Relaxed structures from a DFT study of Y on Al's site near the interface of amorphous Al2O3 on amorphous In3GaZn2O8

They can include metastable forms and reference structures, such as a clean host or a free molecule. Learned potentials proposed many of the starting structures, and made any amorphous part.

A periodic cell (Al51Ga10In30O158YZn20, charge -1, net moment 1 μB), relaxed in HSE06:
270
Lattice="11 0 0 0 11 0 0 0 26.1985" pbc="T T T"
O 7.538 9.472 0.23
O 0.326 10.057 0.192
In 8.224 3.533 0.406
O 5.518 7.182 0.601
In 2.57 3.741 0.661
Zn 6.958 0.24 0.809
Zn 3.608 0.329 0.773
O 9.234 5.176 1.011
Ga 5.728 5.299 1.042
O 5.982 3.191 1.134
In 3.447 7.458 1.094
O 1.295 7.705 1.132
In 9.381 9.087 1.072
O 3.857 5.218 1.403
In 0.099 5.992 1.431
Zn 0.046 2.397 1.62
O 9.173 2.258 1.697
O 3.263 9.66 1.734
O 3.291 2.027 1.906
Zn 1.325 9.712 1.947
O 1.038 3.961 2.268
O 5.856 0.134 2.406
O 9.452 7.485 2.389
O 8.849 10.51 2.545
O 0.854 0.772 2.562
O 6.521 5.657 2.737
Zn 8.46 5.727 2.722
In 5.346 2.126 2.776
O 3.9 7.249 3.14
Zn 4.12 5.173 3.413
Ga 10.308 0.066 3.511
Ga 2.34 1.516 3.461
Zn 8.871 2.708 3.534
O 0.556 6.479 3.601
O 0.235 9.422 3.619
In 4.246 9.421 3.578
O 7.155 1.962 3.935
O 9.436 4.492 4.014
Ga 10.192 7.717 4.1
In 7.242 10.69 4.132
O 4.72 3.507 4.184
O 6.131 8.915 4.163
O 3.529 0.335 4.267
In 0.638 4.411 4.322
Zn 2.303 7.081 4.294
O 10.041 1.483 4.598
In 6.412 6.891 4.581
O 2.647 5.25 4.817
O 1.775 2.559 4.869
O 8.527 7.123 4.977
O 2.933 8.679 5.214
Zn 1.169 9.456 5.372
O 8.839 10.159 5.531
In 6.32 2.87 5.615
O 6.843 4.983 5.674
O 10.826 8.076 5.878
Zn 4.321 0.489 6.03
O 6.348 0.48 5.971
In 8.945 4.979 6.053
In 3.151 3.864 6.182
O 0.089 4.82 6.306
O 5.143 6.931 6.264
In 9.137 1.031 6.457
Zn 1.197 1.538 6.489
O 4.53 2.367 6.604
O 8.137 2.939 6.74
In 8.858 8.402 6.8
O 1.248 10.614 6.853
Zn 0.351 6.557 7.073
In 3.863 8.257 7.116
Zn 5.846 5.466 7.308
O 10.644 1.846 7.521
O 9.331 6.428 7.623
O 4.302 10.293 7.604
O 2.13 2.82 7.707
O 1.751 7.751 7.876
O 7.142 8.745 7.913
In 6.411 10.757 7.994
O 4.168 4.68 8.077
Ga 0.932 9.47 8.223
O 8.332 0.543 8.36
In 4 2.511 8.688
In 7.763 2.763 8.84
O 10.171 9.193 8.805
O 5.937 1.69 8.94
O 6.827 4.796 8.899
In 0.392 3.018 8.999
Zn 8.63 5.585 9.242
O 4.314 8.033 9.21
O 9.493 3.835 9.599
Zn 2.264 7.492 9.815
In 6.501 8.121 9.79
O 1.786 9.67 9.855
In 3.923 10.11 9.874
O 3.204 1.071 9.964
In 4.812 5.175 10.039
In 9.26 0.049 10.132
O 6.043 10.134 10.197
O 8.485 7.24 10.334
Ga 10.146 8.075 10.337
O 10.795 1.397 10.413
O 1.733 3.743 10.398
Zn 1.452 0.461 10.67
O 4.592 3.233 10.722
O 0.507 6.921 10.652
O 7.981 1.67 10.846
Zn 5.978 1.643 10.951
O 3.179 6.279 11.048
O 5.97 6.516 11.095
Ga 2.94 2.786 11.535
O 9.846 9.512 11.544
In 9.422 2.903 11.676
In 1.377 5.324 11.854
Zn 7.87 6.456 12.047
O 3.709 9.471 12.009
O 7.997 4.529 12.195
O 2.088 1.323 12.315
In 4.438 7.428 12.299
O 10.784 4.096 12.547
O 5.293 1.079 12.653
Zn 5.567 10.216 12.739
O 2.834 4.108 12.818
O 6.21 8.423 12.792
Ga 9.919 8.925 13.313
O 10.083 1.469 13.359
O 8.7 7.533 13.505
Ga 0.889 1.457 13.657
In 2.477 9.445 13.677
O 0.628 8.381 13.78
O 3.4 7.532 14.045
O 0.957 5.67 14.113
Ga 5.795 1.8 14.238
Y 7.511 4.157 14.173
O 5.425 3.627 14.292
Al 0.014 4.234 14.268
O 7.619 2.048 14.402
Zn 3.665 4.335 14.448
In 7.109 8.413 14.65
O 1.375 10.955 14.598
O 6.313 10.368 14.732
O 1.012 2.894 14.799
O 9.424 9.894 14.842
Al 0.769 7.109 15.008
In 9.184 1.004 15.224
O 9.562 4.504 15.291
O 7.286 5.901 15.502
O 3.068 9.383 15.764
O 4.039 5.768 15.934
O 10.227 7.285 15.923
Al 3.632 7.639 15.888
O 5.23 1.477 16.02
O 5.574 7.712 16.037
Al 8.968 6.051 16.103
Al 6.186 0.007 16.345
O 3.022 3.535 16.341
O 1.924 6.911 16.294
Al 9.764 8.98 16.35
Al 1.838 10.53 16.297
Al 5.731 5.905 16.489
Al 1.244 2.647 16.576
O 10.405 2.07 16.701
Al 2.392 5.217 16.744
O 8.086 8.445 16.683
O 7.868 0.355 16.84
O 2.086 1.146 16.905
Al 4.571 2.859 16.96
O 0.285 9.754 16.964
O 0.675 4.34 17.076
O 5.758 4.192 17.221
Al 9.79 3.636 17.325
O 5.511 9.846 17.481
Al 6.533 8.284 17.556
O 8.89 5.218 17.665
O 8.046 2.919 17.784
O 3.837 7.759 17.919
O 6.576 6.425 18.054
Al 7.26 4.475 18.155
Al 7.923 1.267 18.344
O 2.584 10.276 18.253
Al 4.071 9.411 18.375
O 4.208 2.083 18.486
O 2.545 5.323 18.496
Al 2.558 1.16 18.728
Al 0.823 9.652 18.699
O 1.429 2.594 18.798
Al 2.676 6.987 18.985
Al 1.082 4.399 19.086
O 6.475 0.669 19.181
O 10.205 3.526 19.158
O 1.305 8.037 19.198
O 6.82 8.57 19.303
O 10.13 9.129 19.288
O 9.318 0.931 19.38
Al 10.877 1.887 19.528
O 0.033 5.797 19.459
O 0.765 0.237 19.574
Al 7.19 6.841 19.752
O 7.469 4.76 19.908
Al 9.42 5.07 19.921
Al 10.637 7.476 19.929
Al 5.072 1.592 19.985
O 8.904 6.837 20.059
O 4.51 9.4 20.163
Al 6.356 10.044 20.301
Al 9.46 10.4 20.27
O 3.339 0.924 20.412
O 3.406 6.819 20.58
O 1.809 4.345 20.916
O 5.907 6.43 20.921
O 5.89 2.875 20.995
O 7.95 10.263 21.077
O 0.423 1.939 21.272
Al 6.112 4.67 21.347
Al 4.8 7.812 21.321
O 5.549 0.411 21.389
Al 0.927 0.226 21.472
Al 3.769 10.526 21.486
O 9.817 4.662 21.612
O 0.119 7.468 21.639
O 2.054 9.862 21.554
Al 2.913 5.528 21.66
O 10.386 10.44 21.746
O 6.137 8.838 21.984
Al 1.339 3.131 22.098
O 4.327 4.601 22.225
Al 6.493 1.712 22.32
Al 1.67 8.187 22.397
Al 0.073 5.783 22.511
O 3.586 8.306 22.599
O 8.149 2.327 22.698
Al 7.523 9.621 22.659
O 7.154 4.879 22.848
O 1.845 6.331 22.81
O 2.725 2.444 23.019
Al 8.808 4.15 22.981
O 0.593 4.073 23.339
O 3.953 10.95 23.29
O 0.99 0.448 23.432
Al 10.409 10.015 23.435
Al 4.114 3.417 23.523
O 8.937 8.924 23.463
O 6.99 0.113 23.56
O 5.557 2.408 23.693
O 9.749 5.907 23.733
Al 2.621 0.884 23.884
O 0.709 8.834 23.859
O 4.958 6.458 24.077
Al 6.502 5.782 24.242
Al 4.094 7.922 24.222
Al 8.544 1.558 24.266
Al 5.38 10.818 24.341
Al 9.19 7.399 24.401
O 9.804 0.34 24.56
O 9.321 3.378 24.604
O 7.499 7.14 24.831
O 5.331 9.118 24.816
Al 0.055 3.828 24.976
O 3.98 3.388 25.302
O 2.764 8.045 25.346
Al 0.51 0.592 25.356
O 2.327 0.607 25.553
O 7.439 1.804 25.642
Al 5.656 2.578 25.593
O 6.562 4.641 25.588
Al 0.966 8.406 25.62
O 5.165 0.768 25.821
O 10.21 7.783 25.77
Al 6.494 8.229 25.819
O 0.426 2.307 25.852
O 1.002 4.922 25.977

A periodic cell (Al103Ga20In60O316YZn40), relaxed in HSE06:
540
Lattice="11 11 0 -11 11 0 0 0 26.1985" pbc="T T T"
O -3.46 9.463 0.242
O 7.537 9.467 0.245
O 0.329 10.06 0.202
O 0.326 21.053 0.204
In -2.75 3.519 0.397
In -2.758 14.524 0.388
O -5.465 7.179 0.62
O 5.53 7.181 0.608
In 2.583 3.741 0.657
In 2.575 14.748 0.656
Zn -4.062 11.227 0.795
Zn 6.927 11.227 0.805
Zn -7.393 11.327 0.77
Zn 3.597 11.334 0.764
O -1.751 5.162 1.028
Ga -5.259 5.294 1.048
O -1.765 16.168 1.026
Ga -5.26 16.299 1.041
In 3.462 7.458 1.092
O 1.31 7.708 1.135
In -1.616 9.086 1.075
O -5.006 14.19 1.133
O 5.986 14.194 1.145
In 3.464 18.457 1.093
O 1.31 18.703 1.138
In -1.618 20.089 1.074
O 3.869 5.215 1.411
In 0.106 6.003 1.419
O 3.867 16.216 1.412
In 0.094 17.004 1.413
Zn 0.062 2.406 1.617
Zn 0.054 13.402 1.608
O -1.809 2.252 1.709
O -7.729 9.662 1.745
O 3.27 9.668 1.74
O -1.818 13.255 1.699
Zn -9.667 9.707 1.947
Zn 1.332 9.708 1.945
O -7.695 13.024 1.915
O 3.301 13.03 1.914
O 1.058 3.963 2.275
O 1.047 14.96 2.271
O -1.531 7.482 2.397
O -5.136 11.124 2.42
O 5.858 11.125 2.433
O -1.546 18.487 2.396
O -2.139 10.496 2.567
O 8.858 10.496 2.574
O -10.131 11.783 2.572
O 0.864 11.779 2.565
Zn -2.525 5.718 2.726
Zn -2.539 16.724 2.725
O -4.465 5.659 2.752
In -5.635 13.121 2.767
In 5.353 13.126 2.779
O -4.479 16.662 2.753
O -7.093 7.253 3.147
O 3.922 7.256 3.143
Zn 4.138 5.159 3.414
Zn 4.117 16.173 3.414
Zn -2.119 2.703 3.54
Ga -0.674 11.072 3.504
Ga 10.329 11.078 3.5
Ga -8.645 12.526 3.474
Ga 2.347 12.521 3.463
Zn -2.122 13.703 3.53
O 0.58 6.489 3.607
In -6.745 9.425 3.581
O 0.254 9.428 3.629
In 4.267 9.434 3.568
O 0.558 17.483 3.603
O 0.247 20.428 3.626
O -3.832 12.95 3.946
O 7.161 12.963 3.94
O -1.549 4.485 4.024
O -1.563 15.487 4.02
Ga -0.79 7.722 4.104
In -3.746 10.688 4.139
Ga -0.805 18.723 4.103
O -4.866 8.918 4.187
O 6.137 8.927 4.196
In 7.263 10.693 4.15
O -6.262 14.491 4.178
O 4.725 14.509 4.192
In 0.659 4.423 4.314
Zn 2.33 7.082 4.291
O -7.473 11.329 4.285
O 3.53 11.337 4.277
In 0.641 15.417 4.313
Zn 2.302 18.088 4.282
O -0.966 1.466 4.613
In -4.569 6.89 4.574
In 6.421 6.898 4.585
O -0.953 12.475 4.605
O 2.68 5.25 4.832
O 2.651 16.256 4.824
O 1.777 2.566 4.881
O 1.778 13.561 4.873
O -2.458 7.128 4.984
O -2.468 18.127 4.987
O -8.07 8.681 5.22
O 2.95 8.682 5.218
Zn 1.189 9.461 5.377
Zn 1.174 20.473 5.379
O -2.17 10.158 5.556
O 8.825 10.161 5.587
In -4.683 13.87 5.613
In 6.326 13.874 5.617
O -4.132 4.986 5.676
O -4.152 15.983 5.677
O -0.168 8.09 5.886
O -0.168 19.08 5.88
Zn -6.669 11.496 6.039
O -4.647 11.481 5.983
Zn 4.334 11.493 6.031
O 6.36 11.493 5.984
In -2.031 4.97 6.057
In -2.051 15.978 6.051
In 3.127 3.867 6.22
O -5.846 6.916 6.244
In 3.151 14.858 6.174
O 0.114 4.855 6.286
O 5.161 6.933 6.271
O 0.096 15.821 6.298
Zn 1.169 1.579 6.52
In -1.857 12.033 6.46
In 9.155 12.032 6.487
Zn 1.189 12.55 6.494
O -6.472 13.378 6.61
O 4.533 13.372 6.606
O -2.868 13.936 6.742
O -2.879 2.938 6.752
In -2.13 8.397 6.804
In -2.125 19.398 6.827
O -9.833 10.645 6.859
O 1.237 10.624 6.859
Zn 0.371 6.573 7.069
In -7.123 8.231 7.102
In 3.888 8.267 7.111
Zn 0.361 17.555 7.056
Zn -5.14 5.462 7.301
Zn -5.15 16.457 7.309
O -0.398 2.021 7.485
O -0.362 12.874 7.523
O -1.654 6.417 7.635
O -6.682 10.261 7.585
O 4.321 10.294 7.594
O -1.664 17.412 7.624
O 2.13 2.81 7.743
O 2.133 13.826 7.712
O 1.772 7.766 7.866
O -3.83 8.721 7.938
O 7.153 8.743 7.93
O 1.77 18.743 7.853
In -4.571 10.738 7.993
In 6.435 10.761 7.996
O 4.171 4.692 8.084
O 4.17 15.691 8.061
Ga 0.937 9.473 8.227
Ga 0.931 20.458 8.21
O -2.653 11.526 8.361
O 8.358 11.55 8.401
In -6.997 13.507 8.701
In 4.006 13.521 8.686
O -0.822 9.176 8.803
In -3.228 13.76 8.84
In 7.775 13.77 8.85
O -0.82 20.147 8.77
O -4.178 4.816 8.905
O -5.048 12.688 8.932
O 5.953 12.709 8.935
O -4.172 15.795 8.903
In 0.401 14.02 9.017
In 0.363 2.991 9.1
Zn -2.364 5.585 9.245
O -6.638 7.985 9.185
O 4.338 8.044 9.205
Zn -2.368 16.578 9.246
O -1.506 14.829 9.601
O -1.569 3.831 9.705
Zn 2.268 7.508 9.804
In -4.463 8.097 9.82
In 6.519 8.143 9.815
O -9.18 9.618 9.825
In -7.044 10.06 9.841
Zn 2.242 18.498 9.81
O 1.803 9.67 9.851
In 3.944 10.106 9.867
O -7.728 12.013 9.94
O 3.243 12.058 9.947
In 4.808 5.187 10.047
In 4.782 16.202 10.022
In -1.715 11.057 10.125
O -4.933 10.112 10.175
O 6.061 10.164 10.165
In 9.263 11.091 10.194
O -0.115 1.293 10.329
Ga -0.872 8.061 10.34
O -2.518 18.24 10.326
Ga -0.861 19.077 10.324
O 1.785 3.771 10.371
O -2.517 7.193 10.397
O -0.17 12.383 10.397
O 1.749 14.769 10.403
O 0.506 6.923 10.615
O 0.49 17.916 10.639
Zn -9.464 11.427 10.65
Zn 1.498 11.476 10.669
O -6.41 14.24 10.717
O 4.582 14.255 10.702
O -3.007 12.664 10.834
Zn -5.023 12.649 10.938
Zn 5.946 12.634 10.934
O 7.963 12.681 10.888
O 3.19 6.315 11.035
O 3.169 17.302 11.038
O -5.03 6.494 11.107
O 5.978 6.53 11.095
O -1.174 9.518 11.519
O -1.171 20.52 11.521
Ga -8.054 13.83 11.564
Ga 2.95 13.837 11.559
In -1.586 13.895 11.694
In 1.376 5.345 11.826
In -1.808 2.983 11.882
In 1.378 16.347 11.871
O -7.298 9.467 11.986
O 3.726 9.531 12.019
Zn -3.104 17.455 12.048
Zn -3.183 6.431 12.155
O -2.989 15.533 12.192
In -6.553 7.431 12.297
In 4.452 7.471 12.288
O -8.908 12.353 12.29
O 2.111 12.36 12.307
O -0.181 4.009 12.423
O -0.184 15.06 12.525
O -3.075 4.559 12.612
O -5.712 12.098 12.629
O -4.788 8.458 12.748
Zn -5.461 10.237 12.699
O 5.37 12.189 12.702
O 2.846 4.166 12.816
O 6.201 8.493 12.769
Zn 5.534 10.298 12.844
O 2.89 15.154 12.843
O -0.972 1.429 13.315
Ga -1.091 8.957 13.3
O -0.914 12.447 13.329
Ga -1.088 19.969 13.31
O -2.32 7.585 13.513
O -2.303 18.569 13.477
Ga 0.848 1.459 13.6
Ga 0.892 12.469 13.64
O 0.615 8.396 13.742
In 2.463 9.446 13.666
In -8.523 9.451 13.666
O 0.62 19.408 13.759
O 0.859 5.69 13.996
O 3.393 7.533 14.016
O 3.4 18.528 14.027
Al -0.057 4.231 14.148
O 0.911 16.706 14.051
Ga -5.197 12.785 14.231
Ga 5.9 13.041 14.211
Y -3.504 15.164 14.171
Al 0.012 15.244 14.249
Al -3.489 4.22 14.292
O -5.579 14.616 14.269
O 5.667 14.88 14.253
Zn 3.684 4.364 14.445
O -3.371 13.055 14.373
Zn 3.83 15.458 14.398
O 7.706 13.419 14.456
In 7.111 8.427 14.633
In -3.894 8.498 14.619
O -9.615 10.984 14.565
O 1.365 10.962 14.577
O 0.95 2.909 14.735
O -4.723 10.424 14.707
O 6.372 10.407 14.709
O -1.582 9.909 14.832
O 9.423 9.947 14.827
O 1.003 13.903 14.78
Al 0.736 7.097 14.949
O -1.567 4.498 15.029
Al 0.755 18.127 14.985
In -1.812 12.016 15.217
In 9.139 12.092 15.211
O -1.443 15.519 15.257
O -3.732 5.696 15.37
O -3.712 16.928 15.478
O -7.944 9.383 15.739
O 3.054 9.38 15.741
O 4.041 5.779 15.931
O -0.804 7.253 15.866
Al -7.365 7.636 15.874
Al 3.618 7.637 15.868
O 5.262 12.564 15.933
O 4.044 16.769 15.92
O -0.787 18.309 15.898
Al -2.037 5.965 15.954
O -5.389 7.671 15.974
O 5.569 7.734 16.016
O -5.776 12.494 16.015
Al -2.027 17.054 16.084
O 1.902 6.884 16.222
O 3.001 3.544 16.303
Al -1.244 8.951 16.322
Al 1.822 10.525 16.281
Al -9.165 10.551 16.276
Al -4.825 11.024 16.345
Al 6.158 11.055 16.303
O 3.033 14.531 16.313
O 1.922 17.893 16.253
Al -1.24 20.014 16.326
Al -5.24 5.849 16.41
Al 1.208 2.663 16.501
Al 5.736 5.93 16.481
O -2.934 8.46 16.633
Al 1.252 13.647 16.552
O -0.619 2.089 16.676
Al 2.369 5.216 16.734
O 8.081 8.495 16.662
O -0.597 13.073 16.682
Al 2.393 16.202 16.719
O -3.14 11.366 16.82
O 7.835 11.418 16.802
O 0.278 9.726 16.943
O 2.077 12.138 16.89
O -8.952 12.174 16.892
Al -6.44 13.881 16.942
O 0.286 20.769 16.944
Al 4.558 13.861 16.968
O 0.645 4.329 17.058
O 0.677 15.336 17.054
O -5.239 15.208 17.199
O 5.742 15.181 17.234
Al -1.207 14.633 17.323
Al -1.226 3.593 17.411
O -5.496 9.825 17.439
O 5.493 9.881 17.442
O -2.112 5.173 17.538
Al -4.472 8.26 17.517
Al 6.534 8.319 17.533
O -2.109 16.217 17.641
O -2.954 13.919 17.774
O 8.043 13.904 17.847
O -7.161 7.762 17.881
O 3.82 7.766 17.897
O -4.387 6.406 17.985
O -4.417 17.447 18.034
Al -3.735 4.476 18.126
Al -3.738 15.477 18.14
O -8.411 10.295 18.219
O 2.574 10.267 18.239
Al -3.079 12.267 18.331
Al -6.932 9.414 18.354
Al 4.071 9.417 18.362
Al 7.914 12.25 18.357
O 2.529 5.328 18.482
O 4.211 13.036 18.465
O -6.8 13.106 18.469
O 2.548 16.32 18.471
Al 0.817 9.639 18.684
Al 2.547 12.143 18.72
Al -8.448 12.179 18.713
Al 0.827 20.657 18.679
O 1.42 2.598 18.837
O 1.432 13.589 18.786
Al 2.683 6.987 18.985
Al 2.683 17.984 18.958
Al 1.086 4.394 19.102
O -0.792 14.526 19.149
Al 1.089 15.396 19.075
O -0.805 3.516 19.201
O 1.302 8.024 19.187
O 6.474 11.646 19.191
O -4.537 11.66 19.152
O 1.316 19.041 19.172
O -4.195 8.55 19.268
O 6.815 8.588 19.284
O -0.868 9.12 19.281
O -0.862 20.126 19.273
O -1.684 11.931 19.368
O 9.327 11.912 19.372
O 0.039 16.795 19.448
O 0.021 5.781 19.464
Al -0.122 12.886 19.519
Al -0.117 1.875 19.559
O -10.226 11.23 19.581
O 0.762 11.23 19.561
Al -3.805 6.824 19.715
Al -3.806 17.854 19.73
O -3.515 4.776 19.884
Al -0.361 7.467 19.925
O -3.529 15.765 19.892
Al -1.577 16.074 19.914
Al -0.352 18.475 19.913
Al -1.581 5.066 19.97
Al -5.929 12.596 19.964
Al 5.068 12.58 19.982
O -2.091 17.842 20.041
O -2.094 6.834 20.052
O -6.491 9.399 20.142
O 4.511 9.401 20.155
Al -4.643 10.032 20.275
Al 6.36 10.045 20.308
Al -1.536 10.398 20.256
Al 9.467 10.384 20.269
O -7.65 11.925 20.391
O 3.336 11.917 20.41
O 3.414 6.814 20.577
O 3.408 17.816 20.555
O 1.812 4.35 20.926
O -5.093 6.425 20.891
O 5.917 6.437 20.909
O 1.819 15.339 20.9
O -5.108 13.877 20.981
O 5.891 13.879 20.98
O -3.05 10.247 21.052
O 7.958 10.258 21.081
O 0.425 1.924 21.298
Al -6.2 7.808 21.297
Al 4.806 7.813 21.314
O 0.429 12.936 21.261
Al -4.879 15.675 21.334
Al 6.11 15.674 21.338
O -5.443 11.41 21.373
O 5.55 11.414 21.399
Al -7.216 10.536 21.47
Al 3.766 10.518 21.487
Al -10.065 11.209 21.474
Al 0.926 11.223 21.463
O -1.179 4.654 21.644
O 0.125 7.456 21.637
O -8.926 9.86 21.562
O 2.05 9.858 21.553
O -1.184 15.666 21.605
Al 2.918 16.527 21.643
O 0.13 18.466 21.624
Al 2.921 5.53 21.669
O -0.618 10.442 21.739
O 10.396 10.422 21.745
O -4.865 8.834 21.965
O 6.14 8.844 21.98
Al 1.351 3.124 22.102
Al 1.347 14.127 22.086
O 4.334 4.6 22.23
O 4.334 15.608 22.222
Al -4.508 12.715 22.302
Al 6.487 12.726 22.31
Al 1.671 8.186 22.396
Al 1.68 19.176 22.392
Al 0.087 5.779 22.531
Al 0.077 16.782 22.502
O -7.406 8.274 22.593
O 3.593 8.31 22.592
Al -3.472 9.611 22.638
Al 7.533 9.615 22.661
O -2.85 13.321 22.689
O 8.145 13.32 22.704
O -3.844 4.876 22.844
O 1.858 6.338 22.821
O -3.841 15.876 22.842
O 1.849 17.32 22.799
Al -2.198 4.128 22.995
O -8.266 13.425 23.019
O 2.732 13.447 23.017
Al -2.19 15.139 22.971
O 0.618 4.072 23.348
O -7.036 10.939 23.283
O 3.954 10.947 23.292
O 0.596 15.066 23.327
Al -0.591 10.012 23.426
O -10.01 11.425 23.445
O 0.989 11.448 23.428
Al -0.579 21.007 23.436
O -2.062 8.917 23.457
Al -6.881 14.406 23.519
Al 4.116 14.424 23.523
O -2.055 19.919 23.47
O -3.996 11.105 23.554
O 7.009 11.112 23.576
O -5.437 13.397 23.69
O 5.558 13.408 23.696
O -1.233 16.904 23.737
O -1.227 5.905 23.759
O 0.709 8.833 23.861
Al -8.374 11.862 23.881
Al 2.621 11.885 23.877
O 0.714 19.815 23.862
O -6.035 6.441 24.114
O 4.97 6.466 24.085
Al -4.486 5.772 24.248
Al -6.898 7.909 24.218
Al 4.1 7.928 24.217
Al -4.489 16.78 24.238
Al -5.609 10.809 24.332
Al 5.384 10.822 24.338
Al -2.471 12.532 24.252
Al 8.513 12.508 24.26
Al -1.8 7.399 24.405
Al -1.796 18.393 24.405
O -1.673 3.37 24.612
O -1.196 11.331 24.559
O 9.804 11.327 24.567
O -1.678 14.374 24.599
O -3.489 7.13 24.838
O -5.658 9.108 24.812
O 5.341 9.121 24.816
O -3.489 18.134 24.835
Al 0.062 3.826 24.976
Al 0.058 14.827 24.962
O 2.775 8.055 25.35
Al 0.508 11.592 25.347
O -7.01 14.382 25.303
O 3.986 14.392 25.307
Al 0.512 0.589 25.356
O 2.777 19.045 25.351
O 2.325 11.609 25.549
O -4.42 4.63 25.596
Al 0.975 8.412 25.619
O -8.669 11.596 25.554
O -3.558 12.795 25.64
Al -5.335 13.573 25.589
Al 5.663 13.585 25.598
O -4.427 15.642 25.59
Al 0.977 19.401 25.621
O 7.438 12.796 25.654
O -0.782 7.784 25.782
Al -4.499 8.218 25.818
Al 6.501 8.223 25.814
O -5.827 11.756 25.822
O 5.168 11.767 25.829
O 0.429 13.309 25.848
O -0.781 18.771 25.786
O 0.44 2.306 25.857
O 1.011 4.918 25.985
O 1.002 15.919 25.976
